Relaxed structures: Pa-3 MgTe2(100) on Aea2 Si2CN4(100)

2 cells of MgTe2(100) on 3 of Si2CN4(100), with [011] along [01-3]; the film is strained by +3.0% and −1.1% in the plane and −0.5% along its normal. The learned potential PET-MAD placed the film on the substrate, for up to three pairs of terminations. DFT then relaxed up to 6 Å on each side of the interface, with the rest of the substrate held and the rest of the film rigid, and the same atoms of each slab alone.

The interface (21 C, 28 Mg, 84 N, 42 Si and 56 Te atoms), relaxed in r2SCAN+rVV10:
231
Lattice="7.2527 6.9684 0 -7.2527 6.9684 0 0 0 56" pbc="T T F"
N -0.733 2.68 6.901
N -3.151 9.649 6.901
N 1.685 9.649 6.901
N -5.366 7.804 7.327
N -0.531 7.804 7.327
N 4.304 7.804 7.327
Si -2.223 2.332 7.395
N -4.987 5.424 7.388
N -0.152 5.425 7.388
N 4.683 5.424 7.388
C -5.122 6.603 7.357
C -0.287 6.603 7.357
C 4.548 6.603 7.357
Si -4.64 9.3 7.395
Si 0.195 9.3 7.395
Si -0.022 3.79 7.917
Si -2.439 10.758 7.917
Si 2.396 10.758 7.917
N -3.172 3.497 8.194
N 1.663 3.497 8.194
N -0.755 10.465 8.194
N -0.738 3.741 9.533
N -3.155 10.709 9.533
N 1.68 10.709 9.533
Si -2.417 4.102 9.652
Si 2.419 4.102 9.652
Si 0.001 11.07 9.652
N -2.688 5.763 9.835
N 2.147 5.763 9.835
N -0.27 12.732 9.835
C -2.635 6.93 10.134
C 2.201 6.93 10.134
C 7.036 6.93 10.134
N -0.228 1.131 10.421
N -2.646 8.1 10.421
N 2.189 8.1 10.421
Si 0.004 2.788 10.76
Si -2.413 9.756 10.76
Si 2.422 9.756 10.76
N -3.163 3.189 10.92
N 1.672 3.189 10.92
N -0.746 10.158 10.92
N -0.737 3.167 12.271
N -3.154 10.136 12.271
N 1.681 10.136 12.271
Si -2.412 2.816 12.425
Si 2.423 2.816 12.425
Si 0.005 9.784 12.425
N -5.109 8.164 12.81
N -0.274 8.164 12.81
N 4.561 8.164 12.81
C -5.077 6.968 12.951
C -0.242 6.968 12.951
C 4.593 6.968 12.951
N -5.109 5.772 13.092
N -0.274 5.772 13.092
N 4.561 5.772 13.092
Si 0.005 4.153 13.477
Si -2.412 11.121 13.477
Si 2.423 11.121 13.477
N -3.154 3.801 13.631
N 1.681 3.801 13.631
N -0.737 10.769 13.631
N -0.737 3.801 14.994
N -3.154 10.769 14.994
N 1.681 10.769 14.994
Si -2.412 4.153 15.149
Si 2.423 4.153 15.149
Si 0.005 11.121 15.149
N -2.692 5.772 15.533
N 2.144 5.772 15.533
N -0.274 12.741 15.533
C -2.66 6.968 15.674
C 2.175 6.968 15.674
C 7.01 6.968 15.674
N -0.274 1.196 15.816
N -2.692 8.164 15.816
N 2.144 8.164 15.816
Si 0.005 2.816 16.2
Si -2.412 9.784 16.2
Si 2.423 9.784 16.2
N -3.154 3.167 16.355
N 1.681 3.167 16.355
N -0.737 10.136 16.355
N -0.737 3.167 17.718
N -3.154 10.136 17.718
N 1.681 10.136 17.718
Si -2.412 2.816 17.872
Si 2.423 2.816 17.872
Si 0.005 9.784 17.872
N -5.109 8.164 18.257
N -0.274 8.164 18.257
N 4.561 8.164 18.257
C -5.077 6.968 18.398
C -0.242 6.968 18.398
C 4.593 6.968 18.398
N -5.109 5.772 18.539
N -0.274 5.772 18.539
N 4.561 5.772 18.539
Si 0.005 4.153 18.924
Si -2.412 11.121 18.924
Si 2.423 11.121 18.924
N -3.154 3.801 19.078
N 1.681 3.801 19.078
N -0.737 10.769 19.078
N -0.741 3.776 20.447
N -3.176 10.778 20.42
N 1.692 10.771 20.444
Si -2.412 4.157 20.602
Si 2.405 4.155 20.602
Si 0.023 11.178 20.572
N -0.178 12.839 20.898
N -2.663 5.789 20.971
N 2.104 5.782 20.966
C -2.651 6.983 21.114
C 2.202 6.969 21.142
C 7.012 7.029 21.224
N -2.698 8.176 21.257
N 2.251 8.158 21.323
N -0.363 1.216 21.568
Si -2.408 9.8 21.603
Si -0.013 2.881 21.74
Si 2.42 9.803 21.683
N -0.747 10.182 21.732
N 1.678 3.163 21.817
N -3.15 3.225 21.869
N -3.127 10.243 23.111
N -0.736 3.459 23.241
N 4.787 6.045 23.229
N 1.612 10.155 23.157
Si 2.481 2.844 23.337
Si -0.091 9.936 23.31
Si -2.417 3.039 23.429
C 4.833 7.189 23.587
N -4.945 8.149 23.667
N -0.443 8.31 23.737
C -5.02 6.966 23.859
C -0.119 7.164 23.914
N 4.817 8.338 24.012
Si -2.313 11.472 24.012
N -5.129 5.777 24.06
N 0.209 6.018 24.119
Si 0.245 4.346 24.398
N -0.751 11.068 24.374
Si 2.325 11.095 24.412
N 1.838 3.815 24.549
N -3.332 3.669 24.719
Te 3.324 4.885 26.006
Mg 4.467 9.059 26.084
Te -2.751 5.809 26.291
Te 0.644 10.588 26.341
Te -0.614 3.976 26.778
Te 5.347 6.665 27.545
Mg -6.353 6.204 27.585
Mg 1.111 6.609 27.667
Mg -3.037 9.745 27.782
Te 1.62 1.903 27.873
Te 2.415 9.106 28.011
Te -1.535 7.43 28.165
Te 2.081 5.456 30.047
Te -1.567 3.615 30.059
Te -5.163 5.451 30.051
Te -1.578 10.647 30.052
Mg 1.173 2.721 30.69
Mg 4.881 6.377 30.695
Mg -2.337 6.282 30.801
Mg 1.335 9.745 30.832
Te -6.819 7.065 31.589
Te 0.434 7.065 31.589
Te -3.19 8.982 31.589
Te 4.063 8.982 31.589
Te 0.43 3.584 33.516
Te -3.189 5.495 33.517
Te 4.064 5.495 33.517
Te 0.43 10.553 33.516
Mg -2.365 2.797 34.304
Mg -5.993 6.285 34.31
Mg 1.26 6.285 34.31
Mg -2.365 9.766 34.304
Te 2.082 2.016 35.09
Te -1.547 7.067 35.097
Te 5.705 7.067 35.097
Te 2.082 8.984 35.09
Te -1.545 3.584 37.019
Te -5.17 5.496 37.023
Te 2.083 5.496 37.023
Te -1.545 10.552 37.019
Mg 1.254 2.795 37.806
Mg -2.369 6.281 37.81
Mg 4.884 6.281 37.81
Mg 1.255 9.764 37.806
Te -6.819 7.065 38.599
Te 0.434 7.065 38.599
Te -3.19 8.982 38.599
Te 4.063 8.982 38.599
Te 0.43 3.584 40.525
Te -3.189 5.495 40.526
Te 4.064 5.495 40.526
Te 0.43 10.553 40.525
Mg -2.365 2.797 41.314
Mg -5.993 6.285 41.319
Mg 1.26 6.285 41.319
Mg -2.365 9.766 41.314
Te 2.082 2.016 42.099
Te -1.547 7.067 42.106
Te 5.705 7.067 42.106
Te 2.082 8.984 42.099
Te -1.545 3.584 44.029
Te -5.17 5.496 44.032
Te 2.083 5.496 44.032
Te -1.545 10.552 44.029
Mg 1.222 2.839 44.853
Mg -2.402 6.243 44.858
Mg 4.851 6.243 44.858
Mg 1.222 9.807 44.853
Te -6.856 7.085 45.533
Te 0.397 7.085 45.533
Te -3.231 8.966 45.534
Te 4.022 8.966 45.534
Te 0.534 3.59 47.673
Te -3.098 5.491 47.677
Te 4.154 5.491 47.677
Te 0.534 10.559 47.673
Mg -2.33 2.665 48.113
Mg -5.963 6.418 48.114
Mg 1.289 6.418 48.114
Mg -2.33 9.633 48.113
Te -1.397 7.112 49.167
Te 5.856 7.112 49.167
Te -5.02 8.936 49.164
Te 2.233 8.936 49.164

The strained slab of Pa-3 MgTe2(100) alone (28 Mg and 56 Te atoms), relaxed in r2SCAN+rVV10:
84
Lattice="7.2527 6.9684 0 -7.2527 6.9684 0 0 0 35.84" pbc="T T F"
Te 0.268 3.649 6.562
Te -3.36 5.471 6.566
Te 3.893 5.473 6.569
Te 0.266 10.617 6.564
Mg -2.418 2.952 7.617
Mg -6.048 6.168 7.622
Mg 1.203 6.171 7.619
Mg -2.422 9.919 7.617
Te 1.967 2.029 8.055
Te -1.662 7.093 8.059
Te 5.594 7.094 8.059
Te 1.968 8.999 8.054
Te -1.524 3.621 10.197
Te -5.149 5.497 10.201
Te 2.101 5.498 10.198
Te -1.525 10.588 10.195
Mg 1.272 2.776 10.877
Mg -2.352 6.343 10.877
Mg 4.901 6.343 10.877
Mg 1.273 9.744 10.877
Te -6.838 7.085 11.701
Te 0.415 7.085 11.701
Te -3.209 9.001 11.701
Te 4.044 9.001 11.701
Te 0.411 3.604 13.628
Te -3.208 5.514 13.628
Te 4.045 5.514 13.628
Te 0.411 10.572 13.628
Mg -2.385 2.817 14.416
Mg -6.012 6.304 14.421
Mg 1.241 6.304 14.421
Mg -2.385 9.785 14.416
Te 2.063 2.035 15.201
Te -1.566 7.086 15.209
Te 5.686 7.086 15.209
Te 2.063 9.004 15.201
Te -1.564 3.603 17.131
Te -5.189 5.515 17.134
Te 2.064 5.515 17.134
Te -1.564 10.571 17.131
Mg 1.235 2.815 17.918
Mg -2.388 6.301 17.922
Mg 4.865 6.301 17.922
Mg 1.235 9.783 17.918
Te -6.838 7.085 18.71
Te 0.415 7.085 18.71
Te -3.209 9.001 18.71
Te 4.044 9.001 18.71
Te 0.411 3.604 20.637
Te -3.208 5.514 20.637
Te 4.045 5.514 20.637
Te 0.411 10.572 20.637
Mg -2.385 2.817 21.425
Mg -6.012 6.304 21.431
Mg 1.241 6.304 21.431
Mg -2.385 9.785 21.425
Te 2.063 2.035 22.211
Te -1.566 7.086 22.218
Te 5.686 7.086 22.218
Te 2.063 9.004 22.211
Te -1.564 3.603 24.14
Te -5.189 5.515 24.144
Te 2.064 5.515 24.144
Te -1.564 10.571 24.14
Mg 1.203 2.858 24.965
Mg -2.421 6.262 24.97
Mg 4.832 6.262 24.97
Mg 1.203 9.826 24.965
Te -6.875 7.104 25.644
Te 0.378 7.104 25.644
Te -3.25 8.986 25.645
Te 4.003 8.986 25.645
Te 0.515 3.61 27.784
Te -3.118 5.511 27.789
Te 4.135 5.511 27.789
Te 0.515 10.578 27.784
Mg -2.349 2.684 28.225
Mg -5.982 6.437 28.226
Mg 1.27 6.437 28.226
Mg -2.349 9.653 28.225
Te -1.416 7.131 29.278
Te 5.837 7.131 29.278
Te -5.039 8.955 29.276
Te 2.214 8.955 29.276
